Relaxed structures from a DFT study of these cases:
- atomic Si on the Ir(111) surface; 1.7 Si atoms/nm²
- subsurface interstitial Si under the Ir(111) surface; 1.7 Si atoms/nm²
- inward diffusion of Si at the Ir(111) surface; 1.7 Si atoms/nm²
- outward diffusion of Si at the Ir(111) surface; 1.7 Si atoms/nm²
- the transition state for diffusion of Si into the Ir(111) surface; 1.7 Si atoms/nm²

They can include metastable forms, forms that only their symmetry keeps from distorting, and reference structures, such as a clean host or a free molecule. Many lattices were held, and may come from another functional. Learned potentials proposed many of the starting structures, and made any amorphous part.

A slab (54 Ir and 1 Si atoms), relaxed in rev-vdW-DF2 with the first 18 atoms held:
55
Lattice="8.1915 0 0 -4.0958 7.0941 0 0 0 24.6" pbc="T T F"
Ir 1.365 0.788 5.5
Ir 4.096 0.788 5.5
Ir 6.826 0.788 5.5
Ir 0 3.153 5.5
Ir 2.731 3.153 5.5
Ir 5.461 3.153 5.5
Ir -1.365 5.518 5.5
Ir 1.365 5.518 5.5
Ir 4.096 5.518 5.5
Ir 0 0 7.73
Ir 2.731 0 7.73
Ir 5.461 0 7.73
Ir -1.365 2.365 7.73
Ir 1.365 2.365 7.73
Ir 4.096 2.365 7.73
Ir -2.73 4.729 7.73
Ir 0 4.729 7.73
Ir 2.73 4.729 7.73
Ir -0.003 1.575 9.942
Ir 2.733 1.575 9.942
Ir 5.461 1.576 9.936
Ir -1.366 3.941 9.937
Ir 1.365 3.944 9.942
Ir 4.096 3.941 9.937
Ir -2.73 6.305 9.937
Ir 0 6.306 9.936
Ir 2.731 6.306 9.936
Ir 1.365 0.79 12.169
Ir 4.096 0.788 12.17
Ir 6.826 0.788 12.17
Ir 0.001 3.152 12.169
Ir 2.729 3.152 12.169
Ir 5.461 3.153 12.171
Ir -1.365 5.518 12.171
Ir 1.365 5.517 12.17
Ir 4.096 5.517 12.171
Ir 2.742 0.004 14.388
Ir 5.461 0 14.397
Ir 8.18 0.004 14.388
Ir 1.364 2.364 14.388
Ir 4.097 2.353 14.388
Ir 6.824 2.353 14.388
Ir 0.009 4.738 14.388
Ir 2.72 4.737 14.388
Ir 5.46 4.729 14.382
Ir 0.008 1.582 16.564
Ir 2.72 1.582 16.563
Ir 5.46 1.672 16.628
Ir -1.353 3.935 16.565
Ir 1.365 3.93 16.563
Ir 4.083 3.934 16.564
Ir -2.731 6.32 16.564
Ir -0.082 6.259 16.628
Ir 2.812 6.259 16.628
Si 5.46 0.001 18.317

A slab (54 Ir and 1 Si atoms), relaxed in rev-vdW-DF2 with the first 18 atoms held:
55
Lattice="8.1915 0 0 -4.0958 7.0941 0 0 0 24.6" pbc="T T F"
Ir 1.365 0.788 5.5
Ir 4.096 0.788 5.5
Ir 6.826 0.788 5.5
Ir 0 3.153 5.5
Ir 2.731 3.153 5.5
Ir 5.461 3.153 5.5
Ir -1.365 5.518 5.5
Ir 1.365 5.518 5.5
Ir 4.096 5.518 5.5
Ir 0 0 7.73
Ir 2.731 0 7.73
Ir 5.461 0 7.73
Ir -1.365 2.365 7.73
Ir 1.365 2.365 7.73
Ir 4.096 2.365 7.73
Ir -2.73 4.729 7.73
Ir 0 4.729 7.73
Ir 2.73 4.729 7.73
Ir 0 1.576 9.935
Ir 2.73 1.576 9.935
Ir 5.461 1.58 9.938
Ir -1.369 3.939 9.938
Ir 1.365 3.94 9.942
Ir 4.099 3.939 9.938
Ir -2.73 6.306 9.935
Ir -0.001 6.306 9.942
Ir 2.731 6.306 9.942
Ir 1.365 0.788 12.167
Ir 4.092 0.79 12.172
Ir 6.83 0.79 12.171
Ir 0 3.149 12.171
Ir 2.73 3.148 12.171
Ir 5.461 3.153 12.182
Ir -1.369 5.519 12.171
Ir 1.365 5.517 12.151
Ir 4.099 5.52 12.171
Ir 1.365 2.37 14.391
Ir 4.106 2.371 14.405
Ir 6.815 2.371 14.405
Ir 0.007 4.733 14.36
Ir 2.723 4.733 14.36
Ir 5.46 4.718 14.405
Ir -1.36 7.091 14.391
Ir 1.365 7.085 14.36
Ir 4.09 7.091 14.391
Ir 5.46 1.541 16.647
Ir 0.024 1.562 16.568
Ir 2.705 1.562 16.568
Ir 1.365 3.946 16.551
Ir -1.335 3.959 16.646
Ir 4.065 3.959 16.647
Ir -2.731 6.335 16.568
Ir 0.004 6.302 16.552
Ir 2.726 6.303 16.552
Si 5.461 3.153 18.412

A slab (54 Ir and 1 Si atoms), relaxed in rev-vdW-DF2 with the first 18 atoms held:
55
Lattice="8.1915 0 0 -4.0958 7.0941 0 0 0 24.6" pbc="T T F"
Ir 1.365 0.788 5.5
Ir 4.096 0.788 5.5
Ir 6.826 0.788 5.5
Ir 0 3.153 5.5
Ir 2.731 3.153 5.5
Ir 5.461 3.153 5.5
Ir -1.365 5.518 5.5
Ir 1.365 5.518 5.5
Ir 4.096 5.518 5.5
Ir 0 0 7.73
Ir 2.731 0 7.73
Ir 5.461 0 7.73
Ir -1.365 2.365 7.73
Ir 1.365 2.365 7.73
Ir 4.096 2.365 7.73
Ir -2.73 4.729 7.73
Ir 0 4.729 7.73
Ir 2.73 4.729 7.73
Ir 0.002 1.582 9.933
Ir 2.731 1.573 9.936
Ir 5.459 1.581 9.933
Ir -1.365 3.939 9.94
Ir 1.362 3.937 9.938
Ir 4.099 3.937 9.938
Ir -2.727 6.307 9.934
Ir -0.003 6.307 9.934
Ir 2.731 6.311 9.945
Ir 1.362 0.785 12.17
Ir 4.1 0.785 12.17
Ir 6.827 0.783 12.165
Ir 0.002 3.151 12.178
Ir 2.731 3.154 12.173
Ir 5.461 3.151 12.178
Ir -1.365 5.521 12.17
Ir 1.372 5.517 12.151
Ir 4.091 5.518 12.151
Ir 5.474 0.006 14.382
Ir 8.179 0.006 14.382
Ir 1.354 2.373 14.402
Ir 4.109 2.373 14.402
Ir 6.827 2.361 14.415
Ir -2.723 4.716 14.392
Ir -0.007 4.716 14.391
Ir 2.731 4.734 14.372
Ir -1.365 7.092 14.368
Si -1.365 4.362 16.467
Ir 0.116 1.547 16.62
Ir 2.731 1.546 16.577
Ir 5.345 1.548 16.619
Ir 1.382 3.951 16.584
Ir 4.079 3.952 16.584
Ir 2.73 6.286 16.566
Ir -2.776 6.357 16.572
Ir 0.046 6.357 16.572
Ir -1.365 2.827 18.088

A slab (54 Ir and 1 Si atoms), relaxed in rev-vdW-DF2 with the first 18 atoms held:
55
Lattice="8.1915 0 0 -4.0958 7.0941 0 0 0 24.6" pbc="T T F"
Ir 1.365 0.788 5.5
Ir 4.096 0.788 5.5
Ir 6.826 0.788 5.5
Ir 0 3.153 5.5
Ir 2.731 3.153 5.5
Ir 5.461 3.153 5.5
Ir -1.365 5.518 5.5
Ir 1.365 5.518 5.5
Ir 4.096 5.518 5.5
Ir 0 0 7.73
Ir 2.731 0 7.73
Ir 5.461 0 7.73
Ir -1.365 2.365 7.73
Ir 1.365 2.365 7.73
Ir 4.096 2.365 7.73
Ir -2.73 4.729 7.73
Ir 0 4.729 7.73
Ir 2.73 4.729 7.73
Ir -0.02 1.58 9.919
Ir 2.73 1.584 9.926
Ir 5.48 1.581 9.92
Ir -1.365 3.945 9.928
Ir 1.364 3.939 9.944
Ir 4.097 3.939 9.944
Ir -2.734 6.308 9.938
Ir 0.004 6.308 9.938
Ir 2.73 6.295 9.943
Ir 1.334 0.791 12.122
Ir 4.127 0.79 12.124
Ir 6.826 0.772 12.188
Ir -0.014 3.135 12.168
Ir 5.475 3.136 12.169
Ir 2.73 3.158 12.192
Ir -1.365 5.507 12.193
Ir 1.362 5.502 12.195
Ir 4.101 5.501 12.195
Si 2.726 0.325 13.995
Ir 6.825 2.29 14.417
Ir 1.35 2.365 14.43
Ir 4.111 2.368 14.429
Ir 0.009 4.693 14.382
Ir 2.732 4.738 14.436
Ir 5.458 4.699 14.384
Ir -3.993 7.072 14.423
Ir 1.251 7.073 14.427
Ir -1.347 6.326 15.974
Ir 0.058 1.578 16.633
Ir 5.399 1.578 16.635
Ir -1.366 3.771 16.624
Ir 1.289 4.034 16.646
Ir 4.174 4.036 16.644
Ir 2.73 6.277 16.581
Ir 2.73 1.791 16.707
Ir -3.175 6.394 17.54
Ir 0.459 6.386 17.567

A slab (54 Ir and 1 Si atoms), relaxed in rev-vdW-DF2 with the first 18 atoms held:
55
Lattice="8.1915 0 0 -4.0958 7.0941 0 0 0 24.6" pbc="T T F"
Ir 1.365 0.788 5.5
Ir 4.096 0.788 5.5
Ir 6.826 0.788 5.5
Ir 0 3.153 5.5
Ir 2.731 3.153 5.5
Ir 5.461 3.153 5.5
Ir -1.365 5.518 5.5
Ir 1.365 5.518 5.5
Ir 4.096 5.518 5.5
Ir 0 0 7.73
Ir 2.731 0 7.73
Ir 5.461 0 7.73
Ir -1.365 2.365 7.73
Ir 1.365 2.365 7.73
Ir 4.096 2.365 7.73
Ir -2.73 4.729 7.73
Ir 0 4.729 7.73
Ir 2.73 4.729 7.73
Ir -0.012 1.593 9.926
Ir 2.73 1.577 9.923
Ir 5.473 1.594 9.923
Ir 1.344 3.942 9.926
Ir 4.116 3.943 9.926
Ir -2.721 6.288 9.926
Ir -0.009 6.286 9.923
Ir 2.731 6.306 9.947
Ir -1.366 3.941 9.96
Ir 4.251 0.698 12.047
Ir 1.215 0.702 12.053
Ir 2.73 3.326 12.052
Ir 6.827 0.802 12.241
Ir 1.353 5.509 12.241
Ir 4.107 5.511 12.239
Ir 5.456 3.15 12.255
Ir 0.002 3.151 12.254
Ir -1.366 5.522 12.254
Si 2.741 1.572 13.441
Ir 0.018 0.012 14.477
Ir 5.437 0.013 14.479
Ir 6.827 2.338 14.495
Ir 0.022 4.741 14.495
Ir 2.73 4.707 14.478
Ir 5.437 4.742 14.493
Ir 1.181 2.47 14.761
Ir 4.284 2.474 14.773
Ir -1.367 6.876 14.77
Ir -1.367 3.94 16.707
Ir 2.727 6.306 16.74
Ir -0.043 1.523 16.804
Ir 5.503 1.516 16.811
Ir 2.729 1.575 16.773
Ir 1.394 4.004 16.803
Ir 4.065 4.011 16.81
Ir -2.807 6.299 16.809
Ir 0.069 6.295 16.81

A slab (54 Ir and 1 Si atoms), relaxed in rev-vdW-DF2 with the first 18 atoms held:
55
Lattice="8.1915 0 0 -4.0958 7.0941 0 0 0 24.6" pbc="T T F"
Ir 1.365 0.788 5.5
Ir 4.096 0.788 5.5
Ir 6.826 0.788 5.5
Ir 0 3.153 5.5
Ir 2.731 3.153 5.5
Ir 5.461 3.153 5.5
Ir -1.365 5.518 5.5
Ir 1.365 5.518 5.5
Ir 4.096 5.518 5.5
Ir 0 0 7.73
Ir 2.731 0 7.73
Ir 5.461 0 7.73
Ir -1.365 2.365 7.73
Ir 1.365 2.365 7.73
Ir 4.096 2.365 7.73
Ir -2.73 4.729 7.73
Ir 0 4.729 7.73
Ir 2.73 4.729 7.73
Ir -0.001 1.572 9.938
Ir 2.736 1.573 9.927
Ir 5.459 1.578 9.944
Ir -1.363 3.939 9.928
Ir 1.369 3.943 9.938
Ir 4.109 3.956 9.919
Ir -2.737 6.287 9.92
Ir -0.002 6.306 9.944
Ir 2.721 6.311 9.944
Ir 1.351 0.76 12.124
Ir 2.748 3.179 12.123
Ir 4.1 0.786 12.193
Ir 6.813 0.799 12.195
Ir -0.009 3.158 12.194
Ir 5.452 3.174 12.169
Ir -1.387 5.514 12.17
Ir 1.348 5.522 12.195
Ir 4.081 5.526 12.188
Si 1.645 2.205 13.993
Ir 0.036 0.107 14.428
Ir 4.103 2.376 14.43
Ir 6.791 2.375 14.383
Ir 2.658 4.648 14.425
Ir -0.026 4.749 14.383
Ir 5.397 4.766 14.417
Ir -1.372 7.08 14.43
Ir 1.372 7.089 14.437
Ir 0.695 2.741 15.973
Ir 5.578 1.595 16.646
Ir 4.067 3.888 16.634
Ir -1.514 4.025 16.626
Ir 0.041 6.191 16.645
Ir 2.703 6.319 16.582
Ir -2.699 6.356 16.635
Ir 2.914 1.469 16.708
Ir 1.662 4.286 17.548
Ir -0.158 1.14 17.559
